Relaxed crystal structures

SrSn2Se5 (Pbam), relaxed in r2SCAN+rVV10:
{"group": "Pbam", "cell": {"a": 10.013, "b": 11.42, "c": 7.84}, "sites": [["Sr", "4g", 0.1184, 0.1737, 0], ["Sn", "4f", 0, 0.5, 0.2385], ["Sn", "4h", 0.3912, 0.354, 0.5], ["Se", "4e", 0, 0, 0.2761], ["Se", "4g", 0.1799, 0.4417, 0], ["Se", "4h", 0.137, 0.393, 0.5], ["Se", "8i", 0.3768, 0.2094, 0.2353]]}

SrSn2Se5 (Cmcm), relaxed in r2SCAN+rVV10:
{"group": "Cmcm", "cell": {"a": 3.902, "b": 13.186, "c": 16.341}, "sites": [["Sr", "4c", 0, 0.5333, 0.25], ["Sn", "8f", 0, 0.2967, 0.0999], ["Se", "4c", 0, 0.2147, 0.25], ["Se", "8f", 0, 0.9362, 0.1178], ["Se", "8f", 0, 0.6585, 0.065]]}

CaSn2Se5 (Cmcm), relaxed in r2SCAN+rVV10:
{"group": "Cmcm", "cell": {"a": 3.855, "b": 12.929, "c": 16.291}, "sites": [["Ca", "4c", 0, 0.5259, 0.25], ["Sn", "8f", 0, 0.2883, 0.102], ["Se", "4c", 0, 0.1967, 0.25], ["Se", "8f", 0, 0.9311, 0.1253], ["Se", "8f", 0, 0.6505, 0.0609]]}

RaSn2Se5 (Pbam), relaxed in r2SCAN+rVV10:
{"group": "Pbam", "cell": {"a": 10.301, "b": 11.691, "c": 8.026}, "sites": [["Ra", "4g", 0.1162, 0.1786, 0], ["Sn", "4f", 0, 0.5, 0.2446], ["Sn", "4h", 0.3916, 0.3561, 0.5], ["Se", "4e", 0, 0, 0.2849], ["Se", "4g", 0.1725, 0.4532, 0], ["Se", "4h", 0.1412, 0.3936, 0.5], ["Se", "8i", 0.378, 0.2052, 0.252]]}

RaSn2Se5 (P21/c), relaxed in r2SCAN+rVV10:
{"group": "P2_1/c", "cell": {"a": 8.019, "b": 10.301, "c": 11.693, "beta": 93.58}, "sites": [["Ra", "4e", -0.0087, 0.1144, 0.1765], ["Sn", "4e", 0.2446, -0.0046, 0.5019], ["Sn", "4e", 0.5106, 0.3917, 0.3556], ["Se", "4e", 0.2888, 0.0289, 0.011], ["Se", "4e", -0.0008, 0.1723, 0.452], ["Se", "4e", 0.494, 0.1414, 0.3929], ["Se", "4e", 0.2537, 0.3811, 0.2067], ["Se", "4e", 0.7509, 0.375, 0.2037]]}

ZnSn2Se5 (P-1), relaxed in r2SCAN+rVV10:
{"group": "P-1", "cell": {"a": 6.684, "b": 10.209, "c": 7.685, "alpha": 67.34, "beta": 73.11, "gamma": 109.09}, "sites": [["Zn", "2i", 0.8433, 0.8806, 0.2892], ["Sn", "2i", 0.1915, 0.3938, 0.0002], ["Sn", "2i", 0.4051, 0.8078, -0.007], ["Se", "2i", 0.2139, 0.8889, 0.2666], ["Se", "2i", 0.7853, 0.1054, 0.2681], ["Se", "2i", 0.5684, 0.6778, 0.2613], ["Se", "2i", 0.3975, 0.2999, 0.2508], ["Se", "2i", 1.0095, 0.5044, 0.2419]]}
